Relaxed point defects in Sn3O4 (P21/c)

Each is one defect in a periodic cell, named by the atoms that it adds and removes. Nearby atoms may have rearranged, and its site needn't be the most stable one. Unless it was free, the lattice is the bulk crystal's, which may come from another functional.

One interstitial Cu atom (CuO64Sn48, charge +2, atomic moments summing to 0.9 μB), relaxed in r2SCAN+rVV10:
113
Lattice="8.1417 9.6865 -0.0142 -8.1417 9.6865 0.0142 7.1886 0 11.4473" pbc="T T T"
Sn 0.028 0.036 0.025
O 1.899 3.938 0.043
Sn 0.016 4.854 0.021
O -6.221 8.83 0.042
O 1.894 8.858 0.01
Sn -0.004 9.679 0.034
O -1.94 10.484 0.038
Sn -0.029 14.53 0.03
Sn 2.576 7.283 1.175
Sn 2.539 12.087 1.194
Sn 2.568 16.927 1.207
O 0.705 1.47 1.32
Sn 2.587 2.395 1.257
O 0.708 6.31 1.292
O 0.647 11.158 1.306
O 0.659 16.009 1.277
O -0.905 3.893 1.59
O -0.904 8.718 1.609
O 7.223 8.734 1.558
O -0.95 13.595 1.596
Sn -2.794 4.836 1.683
Sn 5.343 9.692 1.664
Sn -2.792 9.618 1.797
Sn -2.828 14.524 1.751
O 6.01 6.414 2.849
O 6.018 11.248 2.839
Sn -0.236 2.441 2.889
O 1.664 3.3 2.905
O -2.114 6.4 2.856
Sn -0.216 7.254 2.885
Sn 7.904 7.284 2.862
O 1.671 8.138 2.877
O -2.13 11.244 2.881
Sn -0.246 12.123 2.891
O 1.636 13.003 2.866
O 1.652 17.835 2.873
Sn 10.466 9.712 4.047
Sn 2.33 14.555 4.047
Sn 2.337 4.853 4.102
Sn 2.336 9.697 4.067
O 0.453 5.804 4.176
O 0.461 10.663 4.174
O 8.585 10.663 4.155
O 0.449 15.506 4.154
O -1.155 8.243 4.442
O 6.983 8.239 4.434
O 6.962 13.08 4.439
Sn -3.047 7.316 4.511
Sn 5.104 7.288 4.549
Sn 5.084 12.119 4.522
O -1.164 13.091 4.457
Sn -3.041 12.135 4.572
Sn 7.68 4.865 5.725
O 5.796 5.738 5.73
O 1.412 8.798 5.746
O 9.554 8.829 5.737
Sn -0.466 9.688 5.741
Sn 7.662 9.698 5.724
O 5.764 10.55 5.693
O -2.347 10.577 5.743
O 1.417 13.658 5.731
Sn 7.652 14.527 5.725
O 5.781 15.456 5.699
O 1.387 3.96 5.765
Sn 2.082 7.227 6.914
Sn 10.251 7.296 6.924
Sn 2.106 12.1 6.885
O 0.187 6.293 7.039
O 8.392 6.306 7.027
O 0.238 11.141 7.036
O 8.281 11.158 7.039
Sn 10.171 12.094 6.953
O 6.77 3.893 7.304
O -1.397 8.73 7.322
O 6.739 8.696 7.283
Sn 4.839 9.581 7.303
O 6.647 13.571 7.273
Sn 4.808 14.597 7.314
Sn 4.881 4.832 7.408
Sn -3.272 9.7 7.415
O 5.568 1.557 8.592
O 5.594 6.369 8.605
Sn 7.463 7.268 8.592
O 1.174 8.128 8.618
O 9.323 8.185 8.606
O 5.49 11.12 8.56
Sn -0.695 12.114 8.593
Sn 7.315 12.141 8.592
O 1.202 12.992 8.596
O 9.204 13.016 8.593
O 5.485 16.112 8.615
Sn 7.409 16.948 8.586
Sn 9.988 4.752 9.833
Sn 1.842 9.658 9.793
Sn 9.941 9.794 9.763
Sn 9.941 14.53 9.78
O 8.229 5.818 9.903
O 0.026 10.675 9.901
O 8.029 10.724 9.911
O 8.052 15.474 9.875
Cu 4.404 14.236 9.999
O 6.218 13.168 10.117
O 6.543 3.401 10.165
O 6.537 8.211 10.183
Sn 4.394 11.726 10.175
O 6.546 17.955 10.17
Sn 4.646 2.459 10.266
Sn 4.65 7.27 10.258
Sn 4.635 17.172 10.286
O 5.323 5.726 11.445
O 13.466 10.58 11.425
O 8.989 13.597 11.422
O 5.231 15.442 11.411

One interstitial P atom (O32PSn24, charge -3), loosely relaxed in r2SCAN+rVV10:
57
Lattice="0 -9.6865 0 7.6651 -4.8433 5.7166 -8.6182 -4.8433 5.745" pbc="T T T"
Sn -0.003 -9.692 0.016
O 0.759 -8.268 1.326
O 0.696 -3.439 1.281
O -0.915 -5.96 1.469
O -0.887 -10.657 1.601
O 1.68 -11.195 2.83
O 1.693 -6.337 2.837
O -1.911 -3.426 2.815
Sn -0.156 -12.116 2.89
Sn -0.161 -7.274 2.897
O -2.008 -8.177 2.988
Sn 2.387 -9.733 4.107
O 0.556 -8.709 4.215
Sn 2.415 -4.901 4.174
O 0.601 -3.818 4.233
O -1.123 -6.106 4.269
Sn -3.152 -12.163 4.373
O -1.158 -11.132 4.417
Sn 5.117 -12.084 4.552
Sn 5.052 -7.276 4.566
Sn -2.927 -7.343 4.797
P -3.835 -9.733 5.373
O -6.832 -10.634 5.613
O 1.416 -10.716 5.687
O 5.742 -8.902 5.696
O -6.763 -5.724 5.68
Sn -0.48 -4.811 5.69
O 5.799 -13.624 5.783
O -2.337 -13.534 5.754
Sn -0.426 -9.732 5.786
O 1.362 -5.835 5.76
O -1.533 -8.093 6.161
Sn -6.026 -12.048 6.837
Sn -6.051 -7.279 6.861
O 0.174 -13.085 7.016
Sn 2.105 -12.242 6.985
Sn 2.208 -7.298 7.041
O -1.387 -15.404 7.304
Sn -3.298 -14.525 7.341
O 0.621 -8.634 7.299
O -1.432 -10.644 7.367
Sn 4.912 -14.525 7.505
Sn 4.93 -9.794 7.46
Sn -3.432 -10.021 7.778
Sn -0.835 -7.437 8.313
O 1.049 -16.178 8.568
O -2.645 -13.012 8.612
Sn -0.766 -12.128 8.6
O 1.122 -11.301 8.594
O -2.765 -8.195 8.582
Sn 1.753 -14.446 9.493
Sn 1.719 -9.606 9.607
O -0.201 -8.753 9.837
O -0.112 -13.515 9.924
O -1.673 -16.007 10.006
O -1.688 -11.168 10.21
Sn -0.984 -14.601 11.397

One interstitial P atom (O32PSn24, charge -1), loosely relaxed in r2SCAN+rVV10:
57
Lattice="0 -9.6865 0 7.6651 -4.8433 5.7166 -8.6182 -4.8433 5.745" pbc="T T T"
O 0.783 -8.23 1.271
O 0.796 -3.391 1.316
O -0.855 -10.628 1.619
O -0.797 -5.84 1.561
O -2.092 -8.085 2.74
O -2.008 -3.373 2.765
Sn -0.16 -7.297 2.856
O 1.715 -6.393 2.883
Sn -0.204 -2.444 2.885
O 1.629 -11.204 2.958
Sn -5.816 -4.854 4.011
Sn 2.322 -9.678 4.139
Sn 2.348 -4.849 4.139
O 0.434 -8.753 4.17
O 0.481 -3.886 4.198
Sn -3.042 -7.091 4.333
Sn -3.18 -12.19 4.42
O -1.241 -11.201 4.441
O -1.127 -6.273 4.38
Sn 5.169 -12.055 4.599
Sn 5.114 -7.279 4.628
O -2.314 -8.712 5.492
O -2.386 -13.669 5.726
O 5.831 -13.699 5.684
O -6.577 -10.533 5.66
Sn -0.537 -9.774 5.736
P -3.803 -9.568 5.704
O 5.885 -8.904 5.678
Sn -0.5 -4.852 5.732
O 1.362 -10.593 5.783
Sn -8.476 -9.704 5.756
O 1.377 -5.773 5.769
O -6.663 -5.724 5.756
Sn -8.551 -4.875 5.77
Sn 2.08 -12.192 6.927
Sn -5.973 -12.073 6.897
Sn 2.039 -7.395 6.906
O 0.165 -13.078 7.008
O 0.117 -8.267 6.967
Sn -5.938 -7.218 7.042
O -1.406 -15.508 7.317
Sn 4.973 -9.764 7.349
Sn 4.904 -14.579 7.372
Sn -3.282 -14.535 7.43
O -1.433 -10.616 7.4
Sn -3.365 -10.025 8.084
O 1.157 -16.222 8.6
O -2.6 -12.996 8.628
Sn -0.721 -12.127 8.615
O 1.158 -11.286 8.594
O -2.662 -8.118 8.602
Sn -0.748 -7.324 8.578
Sn 1.857 -14.439 9.45
O -0.064 -8.81 9.839
O -0.03 -13.586 9.863
O -1.544 -16.035 10.204
O -1.584 -11.21 10.252

One interstitial P atom (O32PSn24, charge +1), loosely relaxed in r2SCAN+rVV10:
57
Lattice="0 -9.6865 0 7.6651 -4.8433 5.7166 -8.6182 -4.8433 5.745" pbc="T T T"
O 0.625 -8.233 1.242
O 0.582 -3.358 1.297
O -0.939 -5.798 1.549
O -0.961 -10.654 1.6
O -2.13 -8.079 2.824
Sn -0.225 -7.224 2.846
O 1.668 -6.391 2.827
Sn -0.25 -12.085 2.929
O 1.637 -11.255 2.866
O -2.108 -3.302 2.918
Sn 2.321 -9.65 3.986
Sn 2.373 -4.812 3.979
Sn -5.798 -9.576 4.064
O 0.428 -8.717 4.095
Sn -5.756 -4.853 4.13
O 0.461 -3.905 4.143
Sn -3.108 -11.947 4.456
O -1.163 -11.137 4.542
Sn -3.029 -7.238 4.506
O -1.152 -6.253 4.462
Sn 4.997 -7.294 4.575
Sn 5.193 -12.003 4.67
O 5.765 -13.719 5.643
O 1.458 -10.504 5.714
Sn -8.609 -9.654 5.738
Sn -0.416 -9.585 5.742
O 5.735 -8.863 5.661
O -2.359 -8.789 5.696
O -6.76 -5.796 5.735
O 1.533 -5.735 5.694
Sn 7.648 -4.922 5.711
Sn -0.336 -14.55 5.773
O -6.692 -10.459 5.77
O -2.308 -13.561 5.943
Sn -6.103 -12.143 6.84
Sn 2.243 -12.052 6.855
Sn -6.134 -7.385 6.92
Sn 2.231 -7.229 6.943
O 0.441 -13.079 6.965
O 0.335 -8.084 6.957
P -2.649 -12.575 7.246
Sn -3.322 -15.54 7.389
O -1.25 -15.473 7.365
Sn 4.841 -14.502 7.388
Sn 4.856 -9.682 7.429
O -1.164 -10.22 7.512
Sn -3.2 -9.626 7.472
O -3.408 -13.493 8.351
Sn -0.586 -12.023 8.526
O -2.617 -7.818 8.491
Sn -0.56 -16.972 8.638
O 1.311 -11.239 8.595
O 1.297 -16.075 8.663
O -0.047 -13.54 9.854
O -0.02 -8.805 9.876
O -1.707 -11.243 10.136
O -1.51 -16.02 10.221

One interstitial P atom (O32PSn24, charge +3), loosely relaxed in r2SCAN+rVV10:
57
Lattice="0 -9.6865 0 7.6651 -4.8433 5.7166 -8.6182 -4.8433 5.745" pbc="T T T"
Sn 0.016 -4.872 0.012
Sn 0.044 -9.704 0.056
O 0.654 -8.294 1.39
O -1.039 -5.937 1.391
O 0.742 -3.477 1.355
O -0.98 -10.802 1.456
O 1.596 -11.159 2.811
O 1.538 -6.274 2.812
O -2.058 -3.448 2.799
O -2.147 -8.114 2.915
Sn -0.297 -7.195 2.876
Sn -0.239 -2.442 2.869
Sn 2.289 -4.805 4.048
Sn -3.225 -12.023 4.087
Sn -5.779 -9.827 4.057
Sn 2.25 -9.629 4.072
Sn -5.743 -4.746 4.1
O -1.348 -11.009 4.231
O 0.404 -8.606 4.21
O 0.469 -3.757 4.286
O -1.242 -6.137 4.403
Sn -3.073 -7.168 4.563
Sn 5.023 -12.168 4.71
Sn 5.171 -7.042 4.687
O 1.236 -10.639 5.631
Sn -0.6 -9.683 5.629
O 5.818 -8.764 5.597
O 5.794 -13.725 5.746
O -6.816 -10.737 5.669
O -6.7 -5.759 5.704
O 1.382 -5.777 5.686
Sn -0.445 -14.513 5.792
O -2.214 -13.246 5.843
O -2.449 -8.782 5.792
Sn 2.122 -12.1 6.807
Sn 2.004 -7.376 6.834
P -2.639 -12.082 6.871
Sn -6.107 -12.168 6.998
Sn -6.082 -7.253 6.954
O -1.377 -11.062 7.143
O 0.135 -8.403 7.061
O -1.425 -15.598 7.22
O 0.347 -13.203 7.192
Sn 4.799 -9.713 7.234
Sn -3.744 -9.317 7.365
Sn 4.874 -14.548 7.484
Sn -3.166 -15.02 8.145
O -2.492 -12.863 8.33
O 1.129 -16.136 8.522
O 1.324 -11.129 8.553
O -2.694 -8.068 8.626
Sn -0.718 -7.355 8.594
Sn -0.41 -12.1 8.761
O -1.792 -15.761 9.909
O 0.074 -13.57 9.998
O -0.027 -8.693 9.959
O -1.539 -11.112 10.109

One interstitial P atom (O32PSn24, charge -2, atomic moments summing to 0.6 μB), loosely relaxed in r2SCAN+rVV10:
57
Lattice="0 -9.6865 0 7.6651 -4.8433 5.7166 -8.6182 -4.8433 5.745" pbc="T T T"
Sn 0.021 -9.706 0.062
O 0.803 -8.238 1.315
O 0.678 -3.394 1.314
O -0.904 -5.855 1.554
O -0.879 -10.639 1.661
O -2.017 -8.084 2.82
O -1.992 -3.402 2.836
Sn -0.187 -12.119 2.938
O 1.703 -11.258 2.893
Sn -0.149 -7.275 2.874
O 1.703 -6.33 2.861
Sn 2.384 -9.736 4.113
Sn -5.82 -4.868 4.052
Sn 2.441 -4.862 4.147
O 0.514 -8.756 4.174
O 0.57 -3.866 4.236
O -1.044 -6.278 4.411
Sn -3.142 -12.342 4.479
O -1.173 -11.2 4.486
Sn 5.059 -7.244 4.541
Sn 5.125 -12.109 4.592
P -3.842 -9.725 4.624
Sn -3.014 -7.271 4.56
O 1.418 -10.659 5.742
O -6.804 -10.523 5.667
Sn -0.447 -9.718 5.748
Sn 7.619 -9.689 5.727
O 5.723 -8.841 5.714
Sn -0.405 -4.89 5.748
O -2.254 -13.69 5.816
O 5.859 -13.615 5.779
O -6.729 -5.77 5.763
O 1.467 -5.797 5.792
O -2.015 -8.437 6.046
Sn -5.99 -11.994 6.866
Sn -6.043 -7.33 6.936
Sn 2.09 -12.197 7.016
Sn 2.18 -7.348 6.998
O 0.194 -13.117 7.073
O 0.386 -8.409 7.135
O -1.467 -10.665 7.275
Sn -3.365 -9.668 7.323
O -1.306 -15.531 7.355
Sn -3.213 -14.626 7.423
Sn 4.88 -9.775 7.431
Sn 4.871 -14.543 7.479
O 1.157 -16.219 8.636
O -2.66 -12.99 8.593
Sn -0.807 -12.071 8.574
O 1.084 -11.244 8.605
O -2.648 -8.16 8.646
Sn -0.742 -7.395 8.561
Sn 1.608 -14.448 9.522
O -0.187 -13.493 9.916
O -0.057 -8.774 9.921
O -1.635 -15.989 10.136
O -1.685 -11.135 10.207

One interstitial P atom (O32PSn24, atomic moments summing to 0.7 μB), loosely relaxed in r2SCAN+rVV10:
57
Lattice="0 -9.6865 0 7.6651 -4.8433 5.7166 -8.6182 -4.8433 5.745" pbc="T T T"
O 0.781 -8.238 1.268
O 0.785 -3.402 1.317
O -0.862 -10.643 1.608
O -0.802 -5.836 1.574
O -2.085 -8.1 2.738
O -2.053 -3.337 2.81
O 1.662 -11.225 2.926
Sn -0.158 -7.304 2.855
O 1.715 -6.398 2.879
Sn -0.197 -2.439 2.877
Sn -5.815 -4.841 4.032
Sn 2.328 -9.68 4.118
Sn 2.337 -4.838 4.118
O 0.428 -8.763 4.167
O 0.463 -3.88 4.193
Sn -3.039 -7.066 4.285
O -1.207 -11.185 4.447
O -1.129 -6.275 4.381
Sn -3.09 -12.159 4.469
Sn 5.167 -12.05 4.604
Sn 5.107 -7.315 4.639
O -2.367 -8.728 5.492
O -2.392 -13.675 5.716
O 5.831 -13.698 5.678
O -6.576 -10.532 5.664
Sn -0.521 -9.761 5.747
O 5.89 -8.903 5.707
Sn -0.493 -4.857 5.737
O 1.373 -10.594 5.767
Sn -8.48 -9.719 5.758
P -3.85 -9.486 5.758
O 1.382 -5.766 5.755
O -6.665 -5.742 5.752
Sn -8.556 -4.877 5.766
Sn 2.09 -12.178 6.922
Sn -5.98 -12.084 6.901
Sn 2.038 -7.389 6.881
O 0.178 -13.082 7.016
O 0.111 -8.261 6.965
Sn -5.963 -7.253 7.002
O -1.41 -15.506 7.312
Sn 4.896 -14.578 7.353
Sn -3.288 -14.547 7.431
O -1.442 -10.642 7.376
Sn 4.97 -9.761 7.37
Sn -3.319 -10.049 8.17
O 1.157 -16.229 8.588
O -2.599 -13.011 8.625
Sn -0.712 -12.133 8.616
O 1.167 -11.252 8.588
O -2.658 -8.117 8.601
Sn -0.747 -7.32 8.58
Sn 1.837 -14.454 9.44
O -0.058 -8.811 9.841
O -0.023 -13.577 9.875
O -1.545 -16.032 10.202
O -1.598 -11.197 10.229

One interstitial P atom (O32PSn24, charge +2, atomic moments summing to 0.5 μB), relaxed in r2SCAN+rVV10:
57
Lattice="0 -9.6865 0 7.6651 -4.8433 5.7166 -8.6182 -4.8433 5.745" pbc="T T T"
Sn 0.043 -9.704 0.054
O 0.667 -8.288 1.386
O -1.047 -5.91 1.407
O 0.736 -3.464 1.357
O -0.958 -10.765 1.489
O 1.585 -11.145 2.844
O 1.525 -6.273 2.824
O -2.07 -3.421 2.817
O -2.158 -8.146 2.889
Sn -0.311 -7.209 2.862
Sn -0.241 -2.443 2.876
Sn -3.239 -11.917 4.078
Sn -5.783 -9.827 4.1
Sn 2.255 -9.616 4.085
Sn 2.293 -4.833 4.08
Sn -5.746 -4.724 4.116
O 0.408 -8.609 4.201
O -1.312 -11.015 4.257
O 0.476 -3.766 4.287
O -1.248 -6.155 4.394
Sn 4.999 -12.203 4.64
Sn -3.062 -7.218 4.56
Sn 5.115 -7.005 4.63
Sn -0.571 -9.682 5.638
O 5.799 -8.729 5.595
O 5.828 -13.682 5.732
O -6.861 -10.745 5.677
O 1.267 -10.633 5.654
Sn 7.651 -9.696 5.724
O 1.363 -5.798 5.701
O -6.705 -5.748 5.707
Sn -0.453 -14.516 5.789
O -2.195 -13.252 5.837
O -2.417 -8.807 5.795
Sn 2.141 -12.098 6.835
P -2.606 -12.085 6.862
Sn 2.025 -7.347 6.896
Sn -6.097 -12.148 7.007
Sn -6.08 -7.226 6.983
O -1.338 -11.089 7.119
O 0.158 -8.404 7.072
O -1.441 -15.619 7.202
O 0.369 -13.211 7.201
Sn 4.798 -9.672 7.239
Sn -3.775 -9.426 7.319
Sn 4.856 -14.579 7.415
Sn -3.172 -14.996 8.115
O -2.402 -12.907 8.289
O 1.092 -16.114 8.55
O 1.329 -11.12 8.569
O -2.707 -8.131 8.589
Sn -0.746 -7.366 8.582
Sn -0.403 -12.103 8.772
O -1.825 -15.771 9.894
O -0.04 -8.696 9.948
O 0.073 -13.563 10.017
O -1.553 -11.118 10.114

One interstitial Mg atom (MgO32Sn24, charge +2), loosely relaxed in r2SCAN+rVV10:
57
Lattice="0 -9.6865 0 7.6651 -4.8433 5.7166 -8.6182 -4.8433 5.745" pbc="T T T"
Sn 0.073 -0.259 0.091
O 0.72 -3.265 1.285
O 0.817 -8.316 1.428
O -0.797 -5.914 1.408
O -0.962 -10.666 1.64
Sn -0.186 -12.087 2.94
O 1.666 -11.157 2.872
O -2.042 -8.099 2.898
O 1.705 -6.335 2.942
O -2.015 -3.378 2.907
Sn -0.151 -7.248 2.99
Sn -5.861 -4.724 4.034
Sn -5.819 -9.794 4.147
Sn 2.368 -9.66 4.117
Sn 2.402 -4.819 4.181
O 0.544 -3.842 4.198
O 0.505 -8.679 4.271
Sn 4.983 -12.137 4.428
O -1.173 -6.181 4.386
Sn -3.028 -12.111 4.502
O -1.155 -11.135 4.467
Sn 5.022 -7.266 4.487
Sn -3.021 -7.214 4.552
Sn -0.463 -14.476 5.731
O -6.967 -10.75 5.735
O 1.428 -10.59 5.747
O -2.312 -8.757 5.741
O -6.636 -5.751 5.733
O -2.351 -13.601 5.756
O 6.047 -13.44 5.771
Mg -8.58 -12.092 5.756
Sn -0.46 -9.715 5.771
O 5.706 -8.753 5.771
O 1.392 -5.742 5.769
O 0.23 -13.059 7.04
Sn 2.103 -12.081 7.001
Sn 2.103 -7.284 6.956
Sn -5.95 -7.242 7.01
Sn -5.898 -12.049 7.089
O 0.255 -8.322 7.113
O -1.438 -15.522 7.219
O -1.467 -10.66 7.308
Sn -3.326 -9.683 7.324
Sn -3.296 -14.531 7.383
Sn 4.895 -14.395 7.356
Sn 4.936 -9.782 7.472
Sn -0.777 -7.259 8.503
O 1.112 -16.087 8.605
O -2.581 -13.045 8.635
Sn -0.735 -12.101 8.566
O 1.093 -11.123 8.595
O -2.631 -8.169 8.566
O 0.043 -13.514 9.873
O -1.733 -15.873 10.071
O -0.128 -8.59 10.088
O -1.65 -11.236 10.217
Sn -1.003 -14.242 11.41

One interstitial Mg atom (MgO32Sn24), loosely relaxed in r2SCAN+rVV10:
57
Lattice="0 -9.6865 0 7.6651 -4.8433 5.7166 -8.6182 -4.8433 5.745" pbc="T T T"
Sn -0.008 -9.672 0.047
Sn 0.026 -4.82 0.037
O 0.738 -8.207 1.274
O 0.632 -3.389 1.399
O -1.024 -5.847 1.469
O -0.928 -10.603 1.651
O -2.162 -8.162 2.815
Sn -0.281 -7.253 2.78
O -2.111 -3.363 2.775
O 1.536 -6.27 2.868
Sn -0.312 -12.066 2.984
O 1.605 -11.195 2.951
Sn -3.751 -12.391 3.973
Sn -5.75 -9.686 4.147
Sn 2.351 -9.59 4.08
O 0.45 -8.666 4.095
Sn 2.316 -4.809 4.1
Sn -5.774 -4.847 4.212
Sn 5.009 -7.265 4.332
O 0.439 -3.828 4.261
Sn -3.088 -7.222 4.447
O -1.179 -6.337 4.377
Sn 5.153 -12.037 4.555
O -1.204 -11.122 4.587
O 5.812 -8.776 5.549
O -2.421 -13.804 5.608
O 5.797 -13.621 5.726
Sn -0.462 -9.514 5.698
O -2.339 -8.649 5.749
Sn -0.481 -4.974 5.714
O -6.708 -10.545 5.809
O 1.382 -10.481 5.75
O -6.813 -5.827 5.764
O 1.426 -5.69 5.806
Mg -1.809 -12.088 6.217
Sn 1.977 -12.112 6.834
O -0.031 -12.903 6.956
O 0.294 -8.18 7.049
Sn 2.234 -7.29 6.963
Sn -5.979 -12.07 7.058
Sn -6.118 -7.297 7.059
Sn 4.789 -9.647 7.188
O -1.403 -15.541 7.303
O -1.372 -10.533 7.336
Sn -3.289 -14.609 7.38
Sn 4.83 -14.573 7.355
Sn -3.323 -9.556 7.388
O -2.499 -12.853 8.313
Sn -0.651 -16.946 8.626
O 1.156 -15.973 8.61
O 1.24 -11.184 8.63
O -2.565 -8.109 8.623
Sn -0.62 -12.006 8.78
O 0.007 -8.765 9.898
O 0.043 -13.506 9.966
O -1.572 -15.964 10.172
O -1.714 -11.102 10.202

One interstitial Mg atom (MgO32Sn24, charge -2), loosely relaxed in r2SCAN+rVV10:
57
Lattice="0 -9.6865 0 7.6651 -4.8433 5.7166 -8.6182 -4.8433 5.745" pbc="T T T"
Mg 0.014 -7.089 0.015
Sn 0.087 -0.196 0.097
O 0.783 -8.283 1.399
O -0.927 -6.018 1.46
O 1.016 -3.339 1.505
O -0.919 -10.732 1.61
O -1.896 -3.421 2.834
O 1.717 -11.043 2.915
O -2.075 -8.236 2.896
Sn -0.078 -12.093 2.954
Sn -0.226 -7.259 2.965
O 1.615 -6.312 2.972
Sn 2.411 -9.503 4.124
Sn -5.818 -4.686 4.113
Sn 2.473 -4.871 4.213
Sn 4.96 -12.243 4.347
Sn -5.734 -9.829 4.257
O 0.46 -8.658 4.273
O 0.614 -3.807 4.279
Sn -3.007 -12.091 4.365
O -1.105 -11.144 4.447
Sn 4.949 -7.234 4.435
O -1.227 -6.207 4.397
Sn -3.078 -7.305 4.495
O 4.721 -8.939 5.629
Sn -0.456 -14.479 5.721
O -2.324 -13.561 5.717
O 1.485 -10.552 5.748
Sn 7.562 -9.06 5.655
O -2.27 -8.768 5.73
O 6.058 -13.464 5.76
O -6.983 -10.728 5.779
Sn -0.433 -9.726 5.779
O -6.628 -5.759 5.771
O 1.358 -5.78 5.793
O 0.259 -13.026 7.025
Sn 2.166 -12.056 7.025
Sn -5.884 -11.991 7.136
O 0.272 -8.324 7.122
Sn -5.8 -7.18 7.122
Sn 2.136 -7.224 7.073
O -1.449 -15.532 7.19
Sn -3.397 -9.802 7.227
Sn 4.837 -14.531 7.3
O -1.459 -10.707 7.279
Sn -3.265 -14.471 7.378
Sn 4.884 -9.84 7.459
O 1.117 -10.987 8.549
O -2.628 -8.336 8.504
Sn -0.816 -7.304 8.484
Sn -0.656 -12.081 8.591
O 1.046 -16.053 8.66
O -2.466 -13.082 8.666
O -1.827 -16.002 9.948
O 0.319 -13.368 9.858
O -0.093 -8.579 10.09
O -1.606 -11.218 10.222

One interstitial Mg atom (MgO32Sn24, charge -1, atomic moments summing to 0.4 μB), loosely relaxed in r2SCAN+rVV10:
57
Lattice="0 -9.6865 0 7.6651 -4.8433 5.7166 -8.6182 -4.8433 5.745" pbc="T T T"
Mg 0.002 -7.08 0.018
Sn 0.085 -0.189 0.084
O 0.772 -8.283 1.39
O -0.918 -6.007 1.468
O 1.016 -3.344 1.503
O -0.913 -10.718 1.607
O -1.909 -3.401 2.829
Sn -0.078 -12.088 2.949
O 1.72 -11.052 2.907
O -2.074 -8.215 2.923
Sn -0.22 -7.253 2.971
O 1.637 -6.329 2.952
Sn 2.413 -9.509 4.106
Sn -5.82 -4.695 4.09
Sn -5.772 -9.833 4.243
Sn 2.44 -4.87 4.19
O 0.469 -8.651 4.271
O 0.597 -3.82 4.266
Sn 4.963 -12.209 4.355
Sn -2.984 -12.118 4.388
O -1.101 -11.143 4.445
O -1.208 -6.203 4.41
Sn -3.059 -7.271 4.53
Sn 4.986 -7.311 4.493
O 4.692 -9.024 5.646
Sn -0.449 -14.482 5.735
O -2.316 -13.568 5.731
O 1.489 -10.541 5.732
Sn 7.546 -9.049 5.668
O -2.279 -8.775 5.733
O 6.039 -13.457 5.763
O -6.98 -10.733 5.769
Sn -0.428 -9.72 5.769
O 1.376 -5.777 5.783
O -6.63 -5.75 5.757
O 0.265 -13.028 7.024
Sn 2.161 -12.043 6.996
Sn -5.913 -12.021 7.104
O 0.263 -8.322 7.117
Sn -5.81 -7.16 7.099
Sn 2.118 -7.24 7.06
O -1.446 -15.536 7.194
Sn 4.879 -14.486 7.316
O -1.445 -10.699 7.279
Sn -3.357 -9.782 7.25
Sn -3.263 -14.481 7.384
Sn 4.876 -9.859 7.503
O 1.124 -11.006 8.539
O -2.633 -8.315 8.519
Sn -0.814 -7.3 8.489
O 1.047 -16.052 8.642
Sn -0.66 -12.083 8.588
O -2.482 -13.072 8.661
O 0.294 -13.378 9.86
O -1.826 -15.988 9.952
O -0.097 -8.574 10.086
O -1.6 -11.218 10.222

One interstitial Mg atom (MgO32Sn24, charge +1, atomic moments summing to 0.4 μB), relaxed in r2SCAN+rVV10:
57
Lattice="0 -9.6865 0 7.6651 -4.8433 5.7166 -8.6182 -4.8433 5.745" pbc="T T T"
Sn 0.07 -0.263 0.097
O 0.728 -3.269 1.294
O 0.82 -8.311 1.435
O -0.803 -5.913 1.405
O -0.976 -10.683 1.632
Sn -0.185 -12.088 2.941
O 1.652 -11.133 2.882
O -2.034 -8.114 2.87
O -1.996 -3.403 2.899
Sn -0.148 -7.249 2.99
O 1.693 -6.308 2.961
Sn 2.374 -9.655 4.143
Sn -5.861 -4.722 4.062
Sn -5.781 -9.783 4.181
Sn 2.436 -4.805 4.216
O 0.56 -3.832 4.209
O 0.508 -8.678 4.281
Sn 4.967 -12.17 4.396
O -1.183 -6.185 4.379
Sn -3.038 -12.096 4.463
O -1.154 -11.134 4.465
Sn 5.006 -7.253 4.454
Sn -3.033 -7.238 4.515
Sn -0.466 -14.472 5.722
O -2.35 -13.587 5.736
O -6.987 -10.746 5.747
O -2.299 -8.752 5.728
O -6.642 -5.767 5.749
O 6.066 -13.442 5.758
Mg -8.589 -12.093 5.76
O 1.426 -10.603 5.765
Sn -0.457 -9.718 5.781
O 5.714 -8.738 5.752
O 1.377 -5.749 5.779
O 0.228 -13.058 7.042
Sn 2.111 -12.094 7.037
Sn -5.933 -7.251 7.045
Sn 2.114 -7.261 6.993
Sn -5.88 -12.018 7.117
O 0.262 -8.317 7.121
O -1.438 -15.517 7.214
Sn 4.859 -14.411 7.324
O -1.482 -10.67 7.298
Sn -3.359 -9.701 7.289
Sn -3.3 -14.531 7.357
Sn 4.938 -9.78 7.441
O -2.619 -8.195 8.543
Sn -0.778 -7.256 8.505
O 1.105 -16.073 8.633
O -2.57 -13.063 8.625
Sn -0.738 -12.101 8.565
O 1.075 -11.101 8.604
O 0.057 -13.502 9.878
O -1.738 -15.879 10.066
O -0.121 -8.592 10.093
O -1.655 -11.233 10.21
Sn -0.997 -14.239 11.406
